Relaxed structures: La2TiRh4Si3

In La2TiRh4Si3, one Si atom in 9 (5-fold site) was replaced by Al, Ga or Ge. All runs used one cell of 30 atoms, in which the atoms and the lattice relaxed.

La2TiRh4Si3 (C222), relaxed in r2SCAN:
{"group": "C222", "cell": {"a": 5.867, "b": 5.868, "c": 10.397}, "sites": [["La", "4k", 0.25, 0.25, 0.253], ["Rh", "2c", 0, 0.5, 0.5], ["Rh", "2d", 0, 0, 0.5], ["Rh", "4k", 0.25, 0.25, 0.8621], ["Si", "2b", 0, 0.5, 0], ["Si", "4k", 0.25, 0.25, 0.6205], ["Ti", "2a", 0, 0, 0]]}

La2TiRh4Si3 (C222), relaxed in PBEsol:
{"group": "C222", "cell": {"a": 5.824, "b": 5.825, "c": 10.298}, "sites": [["La", "4k", 0.25, 0.25, 0.2531], ["Rh", "2c", 0, 0.5, 0.5], ["Rh", "2d", 0, 0, 0.5], ["Rh", "4k", 0.25, 0.25, 0.8619], ["Si", "2b", 0, 0.5, 0], ["Si", "4k", 0.25, 0.25, 0.622], ["Ti", "2a", 0, 0, 0]]}

La2TiRh4Si3 (C222), relaxed in HSE06:
{"group": "C222", "cell": {"a": 5.846, "b": 5.846, "c": 10.344}, "sites": [["La", "4k", 0.25, 0.25, 0.2533], ["Rh", "2c", 0, 0.5, 0.5], ["Rh", "2d", 0, 0, 0.5], ["Rh", "4k", 0.25, 0.25, 0.8621], ["Si", "2b", 0, 0.5, 0], ["Si", "4k", 0.25, 0.25, 0.6203], ["Ti", "2a", 0, 0, 0]]}

Al substituting for Si (5-fold site) in La2TiRh4Si3 (C222), 1 in 9, relaxed in r2SCAN:
30
Lattice="4.1675 4.1689 0 -8.3397 4.1735 0 0 0 10.3669" pbc="T T T"
Si -2.095 2.089 0.013
Ti -0.004 4.18 0.014
Si -6.246 6.255 0.013
Ti -4.17 8.333 0.014
Rh -6.255 4.164 1.431
Rh -2.086 4.18 1.431
Rh 2.083 4.17 1.436
La -4.173 2.095 2.623
La -0.001 2.085 2.642
La -4.168 6.249 2.623
Si -6.252 4.17 3.939
Si -2.09 4.174 3.939
Si 2.083 4.17 3.943
Rh -2.128 2.091 5.146
Rh -0.007 4.216 5.143
Rh -6.213 6.253 5.146
Rh -4.167 8.297 5.143
Rh -4.171 4.172 5.181
Rh -2.087 6.256 5.18
Si -4.171 2.09 6.428
Al -0.001 2.085 6.413
Si -4.17 6.254 6.428
La -6.247 4.16 7.747
La -2.094 4.184 7.747
La 2.083 4.17 7.76
Rh -4.167 2.088 8.935
Rh -4.174 6.256 8.935
Rh -0.001 2.085 9.017
Ti -4.171 4.172 10.365
Si -2.087 6.256 10.363

Al substituting for Si (5-fold site) in La2TiRh4Si3 (C222), 1 in 9, relaxed in PBEsol:
30
Lattice="4.1361 4.1373 0 -8.2768 4.1419 0 0 0 10.2729" pbc="T T T"
Si -2.08 2.074 0.014
Ti -0.004 4.15 0.014
Si -6.198 6.207 0.014
Ti -4.138 8.268 0.014
Rh -6.207 4.131 1.419
Rh -2.071 4.15 1.419
Rh 2.067 4.138 1.423
La -4.141 2.078 2.601
La -0.001 2.069 2.618
La -4.137 6.203 2.601
Si -6.204 4.137 3.887
Si -2.074 4.143 3.887
Si 2.067 4.138 3.89
Rh -2.11 2.075 5.098
Rh -4.139 4.14 5.134
Rh -0.006 4.181 5.094
Rh -6.168 6.206 5.098
Rh -2.071 6.209 5.133
Rh -4.136 8.237 5.094
Si -4.139 2.073 6.384
Al -0.001 2.069 6.379
Si -4.14 6.208 6.384
La -6.199 4.126 7.677
La 2.067 4.138 7.691
La -2.079 4.155 7.677
Rh -4.134 2.073 8.851
Rh -0.001 2.069 8.937
Rh -4.144 6.208 8.851
Ti -4.139 4.14 10.271
Si -2.071 6.209 10.267

Al substituting for Si (5-fold site) in La2TiRh4Si3 (C222), 1 in 9, relaxed in HSE06:
30
Lattice="4.1534 4.1553 0 -8.3117 4.1601 0 0 0 10.3101" pbc="T T T"
Si -2.09 2.082 0.012
Ti -0.007 4.166 0.015
Si -6.223 6.235 0.012
Ti -4.153 8.307 0.015
Rh -6.234 4.15 1.423
Rh -2.079 4.167 1.423
Rh 2.076 4.156 1.431
La -4.159 2.09 2.61
La -0.001 2.078 2.626
La -4.154 6.227 2.61
Si -6.231 4.157 3.921
Si -2.082 4.16 3.921
Si 2.076 4.156 3.926
Rh -2.121 2.084 5.118
Rh -0.007 4.202 5.115
Rh -6.193 6.233 5.118
Rh -2.08 6.236 5.15
Rh -4.153 8.271 5.115
Rh -4.157 4.158 5.151
Si -4.157 2.083 6.39
Al -0.001 2.078 6.379
Si -4.156 6.234 6.39
La -6.224 4.145 7.702
La -2.089 4.172 7.702
La 2.076 4.156 7.72
Rh -4.153 2.08 8.883
Rh -4.16 6.237 8.883
Rh -0.001 2.078 8.972
Ti -4.157 4.158 10.306
Si -2.08 6.236 10.306

Ga substituting for Si (5-fold site) in La2TiRh4Si3 (C222), 1 in 9, relaxed in r2SCAN:
30
Lattice="4.1645 4.1665 0 -8.3331 4.1705 0 0 0 10.3795" pbc="T T T"
Si -2.099 2.087 0.017
Ti -0.005 4.182 0.021
Si -6.235 6.251 0.017
Ti -4.165 8.323 0.021
Rh -6.245 4.156 1.433
Rh -2.09 4.182 1.433
Rh 2.082 4.167 1.443
La -4.166 2.093 2.629
La -0.001 2.084 2.633
La -4.168 6.246 2.629
Si -6.25 4.169 3.942
Si -2.084 4.17 3.942
Si 2.082 4.167 3.949
Rh -2.123 2.09 5.15
Rh -0.006 4.211 5.147
Rh -6.212 6.248 5.15
Rh -4.163 8.293 5.147
Rh -4.167 4.169 5.181
Rh -2.085 6.252 5.182
Si -4.166 2.089 6.426
Si -4.168 6.249 6.426
Ga -0.001 2.084 6.481
La -6.251 4.162 7.747
La -2.083 4.176 7.747
La 2.082 4.167 7.757
Rh -4.16 2.085 8.934
Rh -4.174 6.253 8.934
Rh -0.001 2.084 9.066
Ti -4.167 4.169 10.366
Si -2.085 6.252 10.366

Ga substituting for Si (5-fold site) in La2TiRh4Si3 (C222), 1 in 9, relaxed in PBEsol:
30
Lattice="4.1324 4.1341 0 -8.2689 4.1381 0 0 0 10.286" pbc="T T T"
Si -2.084 2.072 0.02
Ti -0.005 4.152 0.021
Si -6.186 6.202 0.02
Ti -4.133 8.256 0.021
Rh -6.196 4.122 1.421
Rh 2.066 4.135 1.431
Rh -2.074 4.151 1.421
La -4.134 2.076 2.607
La -0.001 2.068 2.61
La -4.136 6.197 2.607
Si -6.201 4.136 3.89
Si -2.069 4.138 3.89
Si 2.066 4.135 3.896
Rh -2.102 2.074 5.103
Rh -4.135 4.137 5.134
Rh -0.006 4.174 5.1
Rh -6.168 6.2 5.103
Rh -2.069 6.204 5.135
Rh -4.132 8.233 5.1
Si -4.133 2.072 6.382
Ga -0.001 2.068 6.444
Si -4.137 6.202 6.382
La -6.203 4.129 7.676
La -2.067 4.144 7.676
La 2.066 4.135 7.686
Rh -4.126 2.069 8.85
Rh -4.144 6.204 8.85
Rh -0.001 2.068 8.984
Ti -4.135 4.137 10.273
Si -2.069 6.204 10.27

Ga substituting for Si (5-fold site) in La2TiRh4Si3 (C222), 1 in 9, relaxed in HSE06:
30
Lattice="4.152 4.1538 0 -8.3086 4.1584 0 0 0 10.3194" pbc="T T T"
Si -2.096 2.081 0.018
Ti -0.008 4.169 0.022
Si -6.215 6.232 0.018
Ti -4.15 8.299 0.022
Rh -6.227 4.143 1.426
Rh -2.083 4.17 1.426
Rh 2.075 4.155 1.436
La -4.155 2.088 2.614
La -0.001 2.078 2.62
La -4.156 6.225 2.614
Si -6.232 4.157 3.922
Si -2.078 4.157 3.922
Si 2.075 4.155 3.929
Rh -2.119 2.084 5.117
Rh -4.155 4.157 5.149
Rh -0.007 4.202 5.114
Rh -6.191 6.229 5.117
Rh -2.079 6.234 5.15
Rh -4.151 8.266 5.114
Si -4.153 2.082 6.386
Ga -0.001 2.078 6.442
Si -4.157 6.231 6.386
La -6.23 4.148 7.7
La -2.08 4.166 7.7
La 2.075 4.155 7.717
Rh -4.149 2.078 8.881
Rh -4.161 6.236 8.881
Rh -0.001 2.078 9.017
Ti -4.155 4.157 10.306
Si -2.079 6.234 10.306

Ge substituting for Si (5-fold site) in La2TiRh4Si3 (C222), 1 in 9, relaxed in r2SCAN:
30
Lattice="4.1553 4.1541 0 -8.3125 4.156 0 0 0 10.4196" pbc="T T T"
Si -2.089 2.082 0.011
Ti -0.007 4.172 0.015
Si -6.224 6.229 0.011
Ti -4.151 8.293 0.015
Rh -6.226 4.146 1.439
Rh -2.087 4.165 1.439
Rh 2.077 4.154 1.437
La -4.154 2.081 2.639
La 0 2.077 2.622
La -4.159 6.23 2.639
Si 2.077 4.154 3.944
Si -6.235 4.155 3.951
Si -2.078 4.156 3.951
Rh -2.097 2.079 5.181
Rh -4.157 4.155 5.204
Rh -0.002 4.176 5.18
Rh -6.217 6.231 5.181
Rh -2.079 6.232 5.205
Rh -4.156 8.289 5.18
Si -4.151 2.075 6.452
Ge 0 2.077 6.527
Si -4.162 6.236 6.452
La -6.228 4.145 7.779
La -2.085 4.165 7.779
La 2.077 4.154 7.795
Rh -4.156 2.08 8.972
Rh -4.157 6.231 8.972
Rh 0 2.077 9.074
Ti -4.157 4.155 10.415
Si -2.079 6.232 10.414

Ge substituting for Si (5-fold site) in La2TiRh4Si3 (C222), 1 in 9, relaxed in PBEsol:
30
Lattice="4.1251 4.123 0 -8.2516 4.1244 0 0 0 10.3213" pbc="T T T"
Si -2.075 2.066 0.012
Ti -0.007 4.14 0.015
Si -6.177 6.182 0.012
Ti -4.12 8.231 0.015
Rh -6.18 4.114 1.427
Rh -2.072 4.134 1.427
Rh 2.062 4.123 1.425
La -4.124 2.066 2.614
La 0 2.062 2.599
La -4.128 6.182 2.614
Si -6.188 4.123 3.897
Si -2.064 4.125 3.897
Si 2.062 4.123 3.892
Rh -2.08 2.064 5.132
Rh -0.002 4.143 5.131
Rh -6.172 6.184 5.132
Rh -4.125 8.228 5.131
Rh -4.126 4.124 5.155
Rh -2.063 6.185 5.156
Si -4.12 2.059 6.408
Si -4.132 6.189 6.408
Ge 0 2.062 6.479
La -6.183 4.114 7.705
La -2.069 4.134 7.705
La 2.062 4.123 7.721
Rh -4.125 2.064 8.885
Rh -4.127 6.184 8.885
Rh 0 2.062 8.986
Ti -4.126 4.124 10.316
Si -2.063 6.185 10.314

Ge substituting for Si (5-fold site) in La2TiRh4Si3 (C222), 1 in 9, relaxed in HSE06:
30
Lattice="4.1414 4.1397 0 -8.2841 4.1411 0 0 0 10.3636" pbc="T T T"
Si -2.083 2.075 0.011
Ti -0.008 4.157 0.014
Si -6.201 6.206 0.011
Ti -4.135 8.263 0.014
Rh -6.205 4.13 1.433
Rh 2.07 4.14 1.427
Rh -2.08 4.151 1.433
La -4.14 2.073 2.629
La 0 2.07 2.609
La -4.144 6.208 2.629
Si -6.213 4.141 3.932
Si -2.071 4.14 3.932
Si 2.07 4.14 3.923
Rh -2.088 2.071 5.152
Rh -4.142 4.141 5.177
Rh -0.002 4.16 5.15
Rh -6.196 6.21 5.152
Rh -2.072 6.21 5.177
Rh -4.141 8.261 5.15
Si -4.15 6.216 6.415
Si 0.007 6.205 6.415
Ge 0 2.07 6.493
La -6.205 4.13 7.734
La -2.079 4.151 7.734
La 2.07 4.14 7.751
Rh -4.143 2.073 8.923
Rh -4.141 6.209 8.923
Rh 0 2.07 9.026
Ti -4.142 4.141 10.361
Si -2.072 6.21 10.358
